Relaxed crystal structures

BeGa2GeN4 (I-42m), relaxed in r2SCAN:
{"group": "I-42m", "cell": {"a": 4.338, "c": 8.744}, "sites": [["Be", "2a", 0, 0, 0], ["Ga", "4d", 0, 0.5, 0.25], ["Ge", "2b", 0, 0, 0.5], ["N", "8i", 0.257, 0.257, 0.3841]]}

Zn5Ga9Ge5BN20 (I-4), relaxed in r2SCAN:
{"group": "I-4", "cell": {"a": 10.005, "c": 8.792}, "sites": [["B", "2a", 0, 0, 0], ["Ga", "2b", 0, 0, 0.5], ["Ga", "8g", 0.4032, 0.7998, -0.0018], ["Ga", "8g", 0.2946, 0.1009, -0.0019], ["Zn", "2c", 0, 0.5, 0.25], ["Zn", "8g", 0.197, 0.9007, 0.2422], ["Ge", "2d", 0, 0.5, 0.75], ["Ge", "8g", 0.1002, 0.1931, 0.2435], ["N", "8g", 0.0335, 0.868, 0.1065], ["N", "8g", 0.4434, 0.6478, 0.1255], ["N", "8g", 0.8374, 0.4436, 0.1305], ["N", "8g", 0.2432, 0.2492, 0.1264], ["N", "8g", 0.6399, 0.0459, 0.1216]]}

Ce2GeN4 (Fd-3m), relaxed in r2SCAN:
{"group": "Fd-3m", "origin": 2, "cell": {"a": 9.404}, "sites": [["Ge", "8a", 0.125, 0.125, 0.125], ["Ce", "16d", 0.5, 0.5, 0.5], ["N", "32e", 0.2458, 0.2458, 0.2458]]}

CrGeTaN4 (P4122), relaxed in r2SCAN:
{"group": "P4_122", "cell": {"a": 5.958, "c": 8.401}, "sites": [["Cr", "4a", 0, 0.2405, 0], ["Ta", "4b", 0.5, 0.2288, 0], ["Ge", "4c", 0.2518, 0.2518, 0.375], ["N", "8d", 0.9983, 0.2481, 0.246], ["N", "8d", 0.512, 0.2502, 0.2463]]}

ScGeTaN4 (P41), relaxed in r2SCAN:
{"group": "P4_1", "cell": {"a": 6.124, "c": 8.639}, "sites": [["Sc", "4a", 0.0065, 0.2447, 0], ["Ta", "4a", 0.5136, 0.2403, -0.0027], ["Ge", "4a", 0.25, 0.2558, 0.3671], ["N", "4a", 0.9959, 0.2607, 0.2459], ["N", "4a", 0.0071, 0.2629, 0.7351], ["N", "4a", 0.4996, 0.2575, 0.2311], ["N", "4a", 0.4906, 0.2627, 0.7475]]}

GeNb2N4 (P41212), relaxed in r2SCAN:
{"group": "P4_12_12", "cell": {"a": 6.093, "c": 8.618}, "sites": [["Ge", "4a", 0.7453, 0.7453, 0], ["Nb", "8b", 0.9789, 0.253, 0.8664], ["N", "8b", 0.5013, 0.2481, 0.1272], ["N", "8b", 0.2473, 0.0058, 0.8746]]}

HfGeNbN4 (C2221), relaxed in r2SCAN:
{"group": "C222_1", "cell": {"a": 8.707, "b": 8.693, "c": 8.698}, "sites": [["Hf", "8c", 0.131, 0.1254, 0.1251], ["Ge", "4a", 0.7555, 0, 0], ["Ge", "4b", 0, 0.752, 0.25], ["Nb", "8c", 0.1155, 0.3726, 0.3705], ["N", "8c", 0.1212, 0.3774, 0.6212], ["N", "8c", 0.1228, 0.1328, 0.3777], ["N", "8c", 0.1313, 0.1228, 0.8744], ["N", "8c", 0.127, 0.3817, 0.128]]}

HfGeVN4 (P4122), relaxed in r2SCAN:
{"group": "P4_122", "cell": {"a": 6.023, "c": 8.481}, "sites": [["Hf", "4a", 0, 0.2644, 0], ["Ge", "4c", 0.2485, 0.2485, 0.375], ["V", "4b", 0.5, 0.2646, 0], ["N", "8d", 0.0159, 0.2605, 0.7456], ["N", "8d", 0.2649, 0.4981, 0.51]]}

CrHf2Ge2TaN8 (P2221), relaxed in r2SCAN:
{"group": "P222_1", "cell": {"a": 6.024, "b": 6.165, "c": 8.574}, "sites": [["Cr", "2c", 0, 0.2527, 0.25], ["Hf", "2d", 0.5, 0.2485, 0.25], ["Hf", "2a", 0.2246, 0, 0], ["Ta", "2b", 0.2288, 0.5, 0], ["Ge", "4e", 0.2566, 0.2503, 0.6271], ["N", "4e", 0.0068, 0.2599, 0.4931], ["N", "4e", 0.2442, 0.006, 0.2519], ["N", "4e", 0.5187, 0.2574, 0.5025], ["N", "4e", 0.2426, 0.4982, 0.2425]]}

CrHf2Ge2TaN8 (P2221), relaxed in PBEsol:
{"group": "P222_1", "cell": {"a": 5.996, "b": 6.141, "c": 8.535}, "sites": [["Cr", "2c", 0, 0.254, 0.25], ["Hf", "2d", 0.5, 0.2501, 0.25], ["Hf", "2a", 0.223, 0, 0], ["Ta", "2b", 0.227, 0.5, 0], ["Ge", "4e", 0.2574, 0.2492, 0.6266], ["N", "4e", 0.0098, 0.2597, 0.4905], ["N", "4e", 0.2414, 0.009, 0.2525], ["N", "4e", 0.5207, 0.257, 0.5032], ["N", "4e", 0.2395, 0.4973, 0.2435]]}
